Relaxed structures from a DFT study of an N vacancy near the interface of Si3N4 on the polar faces of Al0.25Ga0.75N

They can include metastable forms and reference structures, such as a clean host or a free molecule. Learned potentials proposed many of the starting structures, and made any amorphous part.

A periodic cell (Al20Ga55H21N145Si50, charge -1), relaxed in r2SCAN:
291
Lattice="11.4786 0 0 -0.4415 11.4701 0 -0.3003 -0.2072 23.7841" pbc="T T T"
H 7.245 10.298 0.031
N 10.208 1.158 0.526
N -0.011 6.601 0.514
N 9.144 4.328 0.606
N 6.993 1.957 0.794
N 3.866 2.724 0.828
N 6.047 5.035 0.845
N 2.103 8.885 0.832
N 10.551 9.66 0.825
N 4.295 11.074 0.778
N 1.634 0.409 0.949
N 0.788 3.51 0.871
N 8.288 7.339 0.915
N 5.222 8.042 0.92
N 3.081 5.807 0.963
N 7.457 10.401 1.015
Ga 8.742 2.478 1.243
Ga 10.907 4.823 1.344
Ga 1.75 7.031 1.345
Ga 10.116 7.832 1.319
Al 9.238 10.942 1.327
Ga 6.525 0.261 1.428
Ga 3.361 0.907 1.411
Al 0.409 1.673 1.371
Ga 5.705 3.196 1.397
Ga 7.834 5.519 1.398
Al 0.828 10.179 1.405
Ga 2.595 4.089 1.46
Al 4.746 6.267 1.457
Ga 6.973 8.603 1.535
Ga 3.88 9.324 1.486
N 9.215 10.922 3.243
N 0.351 1.745 3.283
N 8.783 2.499 3.26
N 10.947 4.83 3.282
N 10.088 7.833 3.285
N 0.847 10.07 3.32
N 6.517 0.194 3.378
N 3.483 0.953 3.372
N 5.661 3.307 3.368
N 2.575 4.049 3.413
N 7.825 5.532 3.352
N 4.806 6.33 3.387
N 1.712 7.106 3.36
N 6.935 8.6 3.449
N 3.879 9.316 3.417
Ga 1.68 0.439 3.909
Ga 10.089 1.23 3.94
Ga 6.99 2.003 3.929
Ga 0.795 3.518 3.947
Ga 9.193 4.277 3.939
Al 3.027 5.828 3.911
Ga 10.536 9.635 3.923
Ga 3.901 2.748 3.984
Al 6.082 5.052 3.953
Ga -0.052 6.591 3.969
Ga 8.318 7.323 3.959
Al 5.2 8.074 4.009
Al 2.12 8.846 3.984
Ga 7.442 10.419 3.965
Ga 4.328 11.139 4.024
N 6.096 5.043 5.85
N 2.982 5.845 5.845
N 1.684 0.458 5.888
N 10.086 1.222 5.896
N 6.978 1.953 5.905
N 3.885 2.748 5.931
N 0.762 3.544 5.912
N 9.242 4.296 5.898
N -0.046 6.553 5.931
N 8.322 7.356 5.904
N 5.177 8.132 5.892
N 2.15 8.85 5.89
N 10.524 9.647 5.878
N 7.41 10.452 5.92
N 4.356 11.128 5.981
Al 6.535 0.211 6.526
Ga 0.375 1.738 6.547
Ga 8.751 2.497 6.506
Ga 5.66 3.259 6.523
Ga 2.556 4.051 6.51
Al 10.97 4.8 6.514
Ga 7.862 5.554 6.485
Ga 4.761 6.318 6.503
Al 1.704 7.094 6.48
Ga 10.099 7.868 6.519
Ga 6.965 8.64 6.495
Al 3.878 9.366 6.516
Ga 0.819 10.143 6.54
Ga 9.199 10.912 6.537
Ga 3.442 0.963 6.557
N 6.523 0.219 8.432
N 10.979 4.795 8.413
N 7.813 5.557 8.425
N 1.71 7.103 8.373
N 6.931 8.63 8.443
N 3.905 9.335 8.408
N 3.409 1.005 8.522
N 0.405 1.706 8.522
N 8.746 2.506 8.452
N 5.619 3.289 8.486
N 2.598 4.011 8.477
N 4.813 6.321 8.468
N 10.091 7.915 8.464
N 0.831 10.196 8.515
N 9.198 10.918 8.491
Ga 9.185 4.317 9.021
Al 6.092 5.038 9.041
Ga -0.054 6.609 9.018
Ga 8.3 7.364 9.006
Al 5.207 8.097 9.019
Ga 10.076 1.24 9.104
Ga 6.968 2.003 9.086
Al 3.886 2.762 9.094
Ga 0.83 3.522 9.126
Ga 3.006 5.822 9.079
Ga 2.137 8.864 9.107
Ga 7.414 10.413 9.08
Ga 4.296 11.14 9.062
Al 1.704 0.458 9.159
Ga 10.545 9.696 9.183
N 9.179 4.325 10.945
N 6.111 5.012 10.936
N -0.034 6.657 10.94
N 8.326 7.392 10.916
N 5.194 8.102 10.905
N 3.89 2.774 10.993
N 2.946 5.857 11.027
N 7.416 10.424 11.044
N 4.251 11.062 11.003
N 1.669 0.463 11.079
N 10.056 1.306 11.05
N 7.029 1.994 11.059
N 0.804 3.506 11.13
N 2.16 8.822 11.077
N 10.541 9.765 11.204
Ga 10.953 4.882 11.516
Ga 4.767 6.289 11.544
Ga 6.451 0.182 11.591
Al 0.34 1.714 11.645
Al 8.775 2.592 11.575
Ga 5.655 3.239 11.624
Ga 7.842 5.632 11.576
Ga 10.078 7.912 11.6
Ga 6.966 8.608 11.557
Al 3.911 9.282 11.598
Ga 3.455 0.978 11.707
Al 1.65 7.087 11.672
Ga 2.595 4.071 11.773
Ga 9.117 11.036 11.755
Ga 0.922 10.134 11.87
H 0.227 1.498 13.224
H 3.652 1.122 13.277
N 6.092 0.046 13.425
N 8.945 2.964 13.382
N 10.776 5.231 13.437
N 4.996 6.144 13.436
N 6.958 8.306 13.444
N 8.052 5.786 13.492
N 1.362 7.186 13.54
N 9.96 7.842 13.493
N 4.03 8.728 13.542
N 2.958 4.304 13.639
N 5.576 3.166 13.72
N 9.02 0.016 13.802
H -0.025 4.567 13.849
N 1.531 9.868 13.822
H 6.551 3.42 13.924
Si 9.137 4.591 13.926
H 4.233 9.66 13.942
Si 8.366 7.433 14.011
Si 5.462 7.653 14.037
Si -0.243 6.87 14.116
H 0.467 2.663 14.248
Si 4.556 4.691 14.198
Si 2.349 8.383 14.309
H 9.319 10.993 14.358
Si 5.619 1.375 14.468
Si 6.953 11.201 14.489
Si 8.842 1.74 14.563
N 0.563 3.413 14.946
Si 2.182 3.926 15.103
Si 0.871 10.632 15.136
N 7.272 1.407 15.15
N 1.519 0.832 15.42
N 9.219 4.351 15.591
N 10.641 10.694 15.55
N 3.378 2.765 15.687
N 5.648 7.69 15.746
N 8.429 7.856 15.719
N 4.663 0.496 15.766
N 10.094 1.871 15.778
N 6.58 10.195 15.789
N 4.71 4.877 15.922
N -0.423 6.804 15.868
Si 10.641 3.488 15.971
N 2.763 8.099 15.984
Si -0.106 0.842 16.164
Si 3.036 1.213 16.157
H 9.042 5.122 16.224
N 1.954 5.293 16.215
Si 7.005 8.601 16.305
Si 4.324 7.967 16.735
Si 4.562 3.386 16.815
Si 9.749 7.567 16.781
N 1.231 10.039 16.777
Si 5.262 10.889 16.79
H 6.478 2.131 16.943
Si 3.442 5.427 17.045
Si 0.516 5.804 16.985
Si -0.422 10.221 17.169
N -0.335 4.189 17.42
N 4.207 9.614 17.365
Si 2.476 9.192 17.464
N 5.718 2.411 17.564
H 6.772 5.937 17.721
N 2.649 1.374 17.814
N 10.237 8.935 17.798
N -0.196 0.363 17.888
N 3.975 6.765 17.933
N 6.824 0.136 18.044
N 3.499 4.029 18.011
N 9.332 6.407 17.967
N 7.054 8.778 18.012
H 2.1 0.639 18.23
H 8.947 2.102 18.327
N 0.55 6.809 18.41
Si 7.848 5.86 18.719
Si 2.821 2.746 18.834
Si 10.166 3.946 18.831
Si 7.343 10.367 18.755
Si 5.84 1.318 19.023
N 8.471 4.325 19.086
N 9.553 2.202 19.154
Si 10.531 6.514 19.217
N 2.09 8.874 19.199
Si 10.382 0.646 19.366
N 8.969 10.668 19.405
Si 10.099 9.291 19.517
Si 6.487 8.102 19.578
Si 4.196 6.32 19.68
N 4.992 -0.123 19.827
Si 1.527 7.311 19.797
N 4.143 2.293 19.87
N 1.471 3.05 19.884
N 11.007 4.976 19.899
N 5.25 5.068 19.983
N 2.477 5.918 20.108
N 7.473 6.83 20.113
N 4.86 7.972 20.104
N 6.596 2.434 20.215
N 9.877 7.768 20.179
N 6.662 9.732 20.196
Si 8.106 3.193 20.343
N 2.215 0.363 20.369
N -0.007 9.907 20.439
Si 1.199 4.684 20.49
Si 1.75 10.094 20.453
Si 5.184 3.528 20.57
Si 3.864 0.78 20.655
Si 4.785 9.717 20.672
Si 1.198 1.619 20.94
N 11.052 0.925 21.016
H -0.376 10.69 20.991
Si 8.659 7.328 21.317
N 0.64 7.37 21.435
H 0.106 8.236 21.429
N 3.133 9.859 21.573
Si 7.279 10.06 21.791
N 8.433 0.25 22.057
N 9.475 5.94 22.146
N 4.665 3.627 22.248
N 0.779 4.821 22.192
N 8.21 8.705 22.198
N 4.134 0.951 22.332
N 5.546 10.134 22.282
Si 9.891 1.217 22.446
N 1.756 2.305 22.422
H 7.654 0.766 22.487
N 10.244 2.949 22.452
Si 8.827 4.249 22.493
Si -0.233 6.189 22.476
H 5.42 6.208 22.509
Si 5.87 4.815 22.827
Si 4.06 10.822 22.811
Si 3.536 2.453 22.88
Si 0.435 3.329 22.927
H 1.883 8.666 23.594
H 10.184 9.429 23.585
H 7.932 7.287 23.687
H 4.952 7.865 23.681

A periodic cell (Al20Ga55H21N145Si50, charge +1), relaxed in r2SCAN:
291
Lattice="11.4786 0 0 -0.4415 11.4701 0 -0.3003 -0.2072 23.7841" pbc="T T T"
H 7.251 10.309 0.039
N 10.2 1.153 0.479
N 0.082 6.566 0.518
N 9.164 4.364 0.665
N 3.314 5.696 0.706
N 6.974 1.973 0.766
N 3.796 2.66 0.84
N 0.771 3.507 0.84
N 5.882 5.088 0.759
N 2.161 8.853 0.814
N 10.564 9.631 0.808
N 4.299 11.069 0.809
N 1.64 0.369 0.949
N 8.284 7.35 0.887
N 5.246 8.048 0.995
N 7.466 10.418 1.019
Ga 8.737 2.495 1.219
Al 0.402 1.639 1.344
Ga 7.768 5.528 1.291
Ga 1.827 7.001 1.267
Ga 10.139 7.8 1.301
Al 9.258 10.938 1.311
Ga 6.539 0.279 1.442
Ga 5.681 3.189 1.364
Ga 10.908 4.825 1.378
Al 0.836 10.137 1.403
Ga 3.349 0.846 1.483
Ga 2.565 4.022 1.472
Ga 3.906 9.34 1.537
Ga 7.016 8.631 1.568
Al 4.818 6.345 1.681
N 8.784 2.491 3.24
N 9.234 10.914 3.229
N 0.367 1.732 3.262
N 5.655 3.31 3.336
N 10.967 4.819 3.301
N 7.787 5.529 3.282
N 1.792 7.055 3.27
N 10.111 7.809 3.265
N 0.867 10.036 3.312
N 6.527 0.194 3.381
N 3.485 0.942 3.407
N 2.586 4.074 3.385
N 3.901 9.317 3.447
N 4.788 6.333 3.492
N 6.952 8.6 3.469
Ga 1.675 0.415 3.927
Ga 10.096 1.228 3.931
Ga 7 2.005 3.929
Ga 9.181 4.279 3.906
Ga -0.019 6.578 3.947
Ga 8.333 7.301 3.947
Ga 10.545 9.618 3.918
Ga 3.91 2.743 3.991
Ga 0.794 3.499 3.956
Al 6.1 5.027 3.987
Al 3.024 5.808 4.014
Al 2.145 8.824 3.98
Ga 7.466 10.427 3.978
Al 5.226 8.104 4.072
Ga 4.348 11.143 4.058
N 1.693 0.445 5.892
N 10.098 1.221 5.884
N 6.985 1.954 5.899
N 3.893 2.749 5.927
N 0.782 3.533 5.907
N 9.249 4.298 5.869
N 6.11 5.033 5.863
N 2.99 5.834 5.892
N -0.014 6.553 5.905
N 8.339 7.345 5.89
N 5.197 8.132 5.929
N 2.166 8.829 5.882
N 10.536 9.64 5.868
N 7.425 10.453 5.925
N 4.37 11.125 5.998
Al 6.551 0.211 6.54
Ga 8.764 2.499 6.501
Ga 5.671 3.25 6.542
Ga 2.563 4.033 6.545
Al 10.983 4.797 6.496
Ga 7.882 5.55 6.494
Ga 4.784 6.314 6.533
Al 1.714 7.092 6.512
Ga 10.117 7.86 6.512
Ga 6.996 8.64 6.511
Al 3.889 9.365 6.538
Ga 0.829 10.129 6.543
Ga 9.217 10.911 6.539
Ga 3.451 0.958 6.568
Ga 0.383 1.728 6.552
N 6.54 0.221 8.441
N 8.761 2.507 8.446
N 10.995 4.795 8.397
N 7.83 5.558 8.427
N 1.724 7.102 8.388
N 3.919 9.338 8.422
N 3.426 1.004 8.527
N 0.42 1.703 8.519
N 5.633 3.286 8.494
N 2.613 4.005 8.493
N 4.832 6.32 8.483
N 10.109 7.91 8.456
N 6.955 8.632 8.45
N 0.848 10.191 8.512
N 9.216 10.916 8.491
Ga 9.205 4.317 9.019
Al 6.113 5.036 9.049
Ga -0.041 6.605 9.024
Ga 8.322 7.364 9.012
Al 5.228 8.102 9.025
Ga 10.091 1.239 9.103
Ga 6.987 2.002 9.095
Al 3.903 2.757 9.11
Ga 0.837 3.518 9.127
Ga 3.021 5.819 9.088
Ga 2.152 8.864 9.118
Ga 7.431 10.418 9.09
Ga 4.315 11.143 9.08
Al 1.719 0.455 9.162
Ga 10.562 9.693 9.181
N 9.199 4.331 10.943
N 6.135 5.016 10.941
N -0.014 6.656 10.944
N 8.348 7.397 10.92
N 5.219 8.111 10.909
N 10.074 1.306 11.047
N 3.911 2.773 11.007
N 2.969 5.857 11.03
N 4.273 11.068 11.025
N 1.687 0.462 11.079
N 7.046 1.997 11.069
N 0.819 3.504 11.127
N 2.183 8.82 11.081
N 7.43 10.434 11.055
N 10.562 9.765 11.203
Ga 10.972 4.881 11.517
Ga 4.79 6.3 11.529
Ga 6.468 0.191 11.619
Al 0.357 1.711 11.646
Al 8.798 2.595 11.568
Ga 5.676 3.246 11.624
Ga 7.865 5.638 11.577
Ga 10.102 7.914 11.601
Ga 6.992 8.617 11.558
Al 3.931 9.285 11.599
Ga 3.467 0.979 11.726
Al 1.674 7.085 11.672
Ga 9.138 11.037 11.749
Ga 2.608 4.069 11.761
Ga 0.946 10.134 11.863
H 0.246 1.493 13.227
H 3.633 1.126 13.294
N 8.979 2.969 13.369
N 10.804 5.231 13.442
N 5.021 6.17 13.42
N 6.115 0.096 13.47
N 8.078 5.798 13.497
N 1.4 7.178 13.545
N 9.996 7.845 13.497
N 6.993 8.332 13.453
N 2.963 4.314 13.63
N 4.066 8.735 13.551
N 5.605 3.206 13.748
N 9.038 0.024 13.812
H -0.002 4.562 13.85
N 1.591 9.862 13.816
H 6.576 3.493 13.928
Si 9.162 4.595 13.917
H 4.257 9.673 13.938
Si 8.399 7.447 14.009
Si 5.499 7.671 14.029
Si -0.209 6.869 14.112
Si 4.55 4.733 14.17
H 0.482 2.652 14.255
Si 2.389 8.371 14.309
H 9.344 11 14.356
Si 5.698 1.445 14.503
Si 6.984 11.236 14.522
Si 8.892 1.751 14.552
N 0.585 3.398 14.958
Si 2.192 3.934 15.092
Si 0.929 10.634 15.116
N 7.33 1.45 15.194
N 1.577 0.835 15.41
N 10.702 10.682 15.522
N 9.221 4.328 15.58
N 3.429 2.79 15.694
N 5.695 7.718 15.743
N 8.463 7.893 15.722
N 10.138 1.854 15.761
N 4.754 0.621 15.865
N 4.654 4.968 15.888
N -0.387 6.814 15.865
N 6.619 10.252 15.853
Si 10.652 3.476 15.979
N 2.81 8.059 16.001
Si -0.062 0.83 16.146
Si 3.075 1.236 16.156
H 9.061 5.109 16.202
N 1.919 5.267 16.229
Si 7.041 8.634 16.309
Si 9.809 7.607 16.747
Si 4.374 7.969 16.731
Si 4.599 3.487 16.765
N 1.291 10.03 16.756
Si 5.273 10.92 16.819
H 6.73 2.501 16.989
Si 3.396 5.45 17.023
Si 0.474 5.754 16.994
Si -0.358 10.21 17.143
N 11.08 4.21 17.432
N 4.231 9.62 17.373
Si 2.506 9.174 17.462
N 6.013 2.92 17.595
H 6.773 6.19 17.71
N 2.684 1.355 17.812
N 10.306 8.932 17.787
N -0.124 0.321 17.864
N 9.404 6.458 17.94
N 4.035 6.734 17.934
N 3.53 4.03 18.016
N 7.045 8.795 18.028
N 6.746 0.182 18.135
H 8.931 2.037 18.138
H 2.061 0.646 18.175
N 0.6 6.715 18.452
Si 7.924 6.034 18.628
Si 2.811 2.729 18.812
Si 9.975 3.872 18.803
N 8.235 4.365 18.835
Si 7.322 10.371 18.784
N 9.613 2.178 18.885
Si 6.685 3.719 19.077
Si 10.561 6.488 19.234
N 2.115 8.832 19.203
Si 10.34 0.681 19.25
Si 5.822 1.102 19.318
N 8.948 10.671 19.338
Si 10.093 9.288 19.487
Si 4.244 6.224 19.612
Si 6.51 8.094 19.591
Si 1.603 7.242 19.791
N 4.066 2.19 19.912
N 1.45 3.003 19.858
N 5.4 4.791 19.86
N 10.86 4.903 19.896
N 4.497 11.235 19.969
N 2.561 5.828 20.109
N 7.516 6.835 20.108
N 6.489 2.447 20.241
N 4.897 7.844 20.151
N 9.901 7.763 20.164
N 6.62 9.714 20.219
N 2.136 0.284 20.366
Si 1.099 4.611 20.443
N -0.048 9.871 20.459
Si 1.693 10.014 20.465
Si 3.741 0.68 20.697
Si 5.026 3.375 20.784
Si 4.741 9.588 20.761
N 10.96 0.921 20.93
Si 1.098 1.559 20.881
H -0.404 10.698 20.954
Si 8.717 7.341 21.337
N 0.705 7.315 21.39
H 0.143 8.166 21.354
N 3.079 9.783 21.62
Si 7.255 10.046 21.81
N 8.357 0.238 22.036
N 0.771 4.774 22.158
N 9.549 6.032 22.215
N 8.21 8.712 22.194
N 4.172 3.658 22.265
N 5.504 10.049 22.331
H 7.579 0.786 22.426
N 4.063 0.9 22.356
Si 9.813 1.221 22.372
N 1.584 2.179 22.416
N 10.161 2.949 22.403
H 4.603 6.229 22.409
Si 8.812 4.287 22.537
Si -0.194 6.186 22.473
Si 3.27 2.284 22.924
Si 0.33 3.296 22.892
Si 4.024 10.765 22.853
Si 4.335 5.061 23.264
H 1.963 8.695 23.578
H 10.201 9.411 23.568
H 7.938 7.365 23.667
H 4.965 7.85 23.758

A periodic cell (Al20Ga55H21N145Si50, charge -1), relaxed in r2SCAN:
291
Lattice="11.4786 0 0 -0.4415 11.4701 0 -0.3003 -0.2072 23.7841" pbc="T T T"
H 7.389 10.358 0.059
N 0.048 6.591 0.524
N 9.11 4.382 0.595
N 5.861 5.114 0.747
N 3.281 5.713 0.742
N 6.95 2.005 0.805
N 3.775 2.675 0.833
N 2.123 8.877 0.832
N 4.282 11.089 0.781
N 0.768 3.52 0.871
N 8.264 7.376 0.888
N 10.519 9.675 0.874
N 1.603 0.402 1.013
N 10.108 1.219 1.032
N 5.221 8.072 1.001
N 7.46 10.438 1.063
Ga 8.73 2.448 1.289
Ga 7.737 5.554 1.282
Ga 1.807 7.013 1.273
Ga 10.114 7.84 1.317
Ga 6.52 0.294 1.431
Al 0.337 1.651 1.446
Ga 5.648 3.21 1.357
Ga 10.886 4.827 1.366
Al 0.798 10.169 1.432
Ga 3.328 0.867 1.467
Ga 2.555 4.03 1.488
Ga 3.881 9.371 1.522
Al 9.232 10.996 1.468
Ga 6.991 8.659 1.569
Al 4.797 6.361 1.674
N 8.723 2.534 3.34
N 5.622 3.323 3.347
N 10.931 4.819 3.293
N 7.768 5.542 3.276
N 1.768 7.058 3.284
N 10.092 7.807 3.285
N 0.844 10.038 3.346
N 6.51 0.197 3.392
N 3.479 0.946 3.411
N 0.392 1.754 3.371
N 2.57 4.084 3.406
N 3.88 9.322 3.445
N 9.199 10.87 3.37
N 4.771 6.34 3.493
N 6.925 8.6 3.478
Ga 1.675 0.42 3.949
Ga 10.073 1.242 3.904
Ga 6.962 2.014 3.949
Ga 9.15 4.295 3.939
Ga -0.041 6.575 3.949
Ga 8.31 7.31 3.949
Ga 3.888 2.746 3.998
Ga 0.783 3.517 3.986
Al 6.08 5.033 3.983
Al 3.01 5.813 4.016
Al 2.127 8.827 3.986
Ga 10.531 9.607 3.968
Ga 7.43 10.422 4.019
Al 5.203 8.107 4.068
Ga 4.334 11.148 4.058
N 1.688 0.433 5.921
N 10.083 1.219 5.899
N 6.957 1.945 5.927
N 3.876 2.744 5.94
N 0.769 3.542 5.937
N 9.238 4.307 5.902
N 6.098 5.03 5.866
N 2.979 5.828 5.898
N -0.028 6.544 5.913
N 8.323 7.34 5.898
N 5.182 8.124 5.932
N 2.156 8.818 5.893
N 10.532 9.623 5.914
N 7.399 10.442 5.964
N 4.354 11.116 6.007
Ga 0.366 1.721 6.55
Ga 8.749 2.49 6.498
Ga 5.653 3.246 6.55
Al 10.97 4.794 6.519
Ga 7.864 5.548 6.507
Ga 4.771 6.308 6.536
Al 1.701 7.081 6.516
Ga 10.103 7.846 6.528
Ga 6.979 8.628 6.523
Al 3.877 9.355 6.541
Ga 9.204 10.91 6.54
Al 6.53 0.202 6.558
Ga 3.441 0.951 6.579
Ga 2.552 4.029 6.557
Ga 0.824 10.119 6.561
N 10.987 4.779 8.416
N 7.817 5.541 8.439
N 1.715 7.079 8.393
N 3.914 9.316 8.425
N 6.527 0.202 8.456
N 3.42 0.989 8.538
N 0.413 1.689 8.527
N 8.75 2.491 8.45
N 5.621 3.273 8.503
N 2.607 3.99 8.506
N 4.822 6.301 8.488
N 10.099 7.886 8.472
N 6.946 8.607 8.461
N 0.844 10.17 8.529
N 9.208 10.898 8.497
Ga 9.194 4.298 9.024
Ga -0.05 6.585 9.038
Ga 8.311 7.341 9.027
Al 5.22 8.079 9.035
Ga 10.083 1.221 9.102
Ga 6.977 1.986 9.096
Al 3.895 2.74 9.122
Ga 0.833 3.5 9.14
Al 6.103 5.017 9.063
Ga 3.015 5.801 9.102
Ga 2.149 8.839 9.121
Ga 7.425 10.396 9.091
Ga 4.304 11.121 9.086
Al 1.711 0.439 9.166
Ga 10.552 9.674 9.188
N 9.195 4.302 10.943
N 8.344 7.361 10.932
N 5.217 8.076 10.914
N 10.071 1.28 11.046
N 3.908 2.747 11.014
N 6.131 4.985 10.95
N 2.967 5.83 11.043
N -0.021 6.626 10.954
N 7.429 10.398 11.05
N 4.265 11.035 11.023
N 1.683 0.436 11.079
N 7.041 1.967 11.063
N 0.822 3.481 11.14
N 2.185 8.78 11.072
N 10.559 9.735 11.205
Ga 10.965 4.849 11.53
Ga 6.467 0.157 11.609
Al 0.354 1.687 11.647
Al 8.79 2.566 11.563
Ga 5.674 3.212 11.641
Ga 7.863 5.601 11.595
Ga 4.789 6.266 11.556
Ga 10.096 7.885 11.613
Ga 6.988 8.584 11.568
Al 3.93 9.251 11.608
Ga 3.465 0.949 11.73
Al 1.665 7.053 11.68
Ga 2.617 4.045 11.791
Ga 0.953 10.099 11.847
Ga 9.133 11.009 11.757
H 0.241 1.481 13.223
H 3.641 1.097 13.29
N 6.124 0.036 13.446
N 8.957 2.933 13.359
N 5.043 6.117 13.44
N 10.796 5.186 13.451
N 8.08 5.743 13.512
N 1.384 7.138 13.55
N 9.984 7.8 13.501
N 6.997 8.28 13.452
N 4.083 8.679 13.536
N 3.003 4.291 13.647
N 5.624 3.145 13.736
N 1.648 9.816 13.739
N 9.044 -0.026 13.779
H 6.601 3.408 13.919
H 0.003 4.529 13.861
Si 9.161 4.541 13.941
H 4.264 9.613 13.94
Si 8.392 7.393 14.022
Si 5.506 7.624 14.044
Si -0.224 6.828 14.127
H 0.538 2.653 14.247
Si 4.601 4.671 14.209
Si 2.407 8.32 14.293
H 9.367 10.951 14.312
Si 5.692 1.372 14.496
Si 8.897 1.702 14.53
Si 6.991 11.174 14.502
N 0.628 3.389 14.959
Si 0.981 10.577 15.037
Si 2.234 3.925 15.118
N 7.34 1.384 15.165
N 1.627 0.775 15.333
N 10.736 10.613 15.366
N 9.243 4.255 15.603
N 10.202 1.81 15.664
N 3.44 2.771 15.699
N 5.687 7.674 15.749
N 8.438 7.802 15.728
N 4.725 0.515 15.788
N 6.626 10.189 15.823
N 4.757 4.884 15.93
N -0.42 6.752 15.87
Si -0.016 0.755 16.009
Si 10.701 3.431 15.985
N 2.828 8.04 15.966
Si 3.091 1.21 16.134
H 9.056 5.022 16.239
N 1.994 5.288 16.225
Si 7.034 8.58 16.32
Si 4.371 7.959 16.738
N 1.274 9.936 16.657
Si 4.618 3.399 16.834
Si 9.738 7.473 16.793
Si 5.293 10.9 16.819
H 6.527 2.128 17.018
Si 3.483 5.436 17.047
Si 0.537 5.773 16.983
Si -0.384 10.098 16.995
N -0.303 4.222 17.402
Si 2.505 9.161 17.435
N 4.223 9.611 17.353
N 5.776 2.454 17.626
N -0.071 0.219 17.683
N 10.252 8.879 17.726
N 2.649 1.384 17.779
H 8.94 2.175 17.936
H 6.768 5.756 17.85
N 4.015 6.77 17.948
N 3.552 4.044 18.021
N 9.303 6.317 17.998
N 7.051 8.757 18.024
N 6.802 0.157 18.081
H 2.073 0.658 18.179
N 0.54 6.793 18.407
N 9.752 2.182 18.549
Si 7.339 10.374 18.738
Si 2.841 2.755 18.802
Si 10.169 3.875 18.802
Si 7.855 5.749 18.842
Si 10.403 0.671 18.974
Si 5.815 1.38 19.108
Si 10.528 6.469 19.221
N 2.069 8.887 19.174
N 8.985 10.698 19.233
N 8.512 4.247 19.33
Si 10.103 9.306 19.434
Si 6.507 8.098 19.597
Si 4.183 6.363 19.702
Si 1.509 7.328 19.774
N 4.987 -0.11 19.855
N 4.125 2.29 19.869
N 1.526 3.086 19.865
N 11.026 4.931 19.895
N 5.196 5.125 20.124
N 2.47 5.953 20.111
N 9.89 7.783 20.137
N 4.867 7.998 20.117
N 7.484 6.822 20.166
N 6.688 9.734 20.198
N 2.183 0.371 20.331
N 6.452 2.525 20.411
N -0.044 9.945 20.407
Si 1.718 10.107 20.43
Si 1.215 4.695 20.476
Si 3.824 0.775 20.648
N 10.974 1.096 20.598
Si 8.006 3.182 20.638
Si 5.044 3.589 20.67
Si 4.792 9.733 20.672
Si 1.126 1.638 20.807
H -0.438 10.747 20.905
Si 8.701 7.363 21.317
N 0.653 7.395 21.433
H 0.084 8.242 21.429
Si 9.534 1.624 21.498
N 3.108 9.868 21.563
Si 7.293 10.079 21.79
N 8.457 0.239 22.004
N 0.824 4.807 22.204
N 9.551 6 22.183
N 8.221 8.715 22.209
N 4.085 0.947 22.332
N 4.151 3.697 22.257
N 5.538 10.139 22.286
H 7.681 0.762 22.43
N 1.587 2.176 22.393
N 10.251 2.981 22.421
Si -0.172 6.204 22.479
H 4.508 6.324 22.477
Si 9.014 4.296 22.561
Si 4.043 10.815 22.807
Si 3.294 2.324 22.892
Si 0.4 3.297 22.922
Si 4.287 5.089 23.237
H 1.91 8.722 23.594
H 10.114 9.509 23.638
H 7.924 7.422 23.67
H 4.942 7.86 23.763
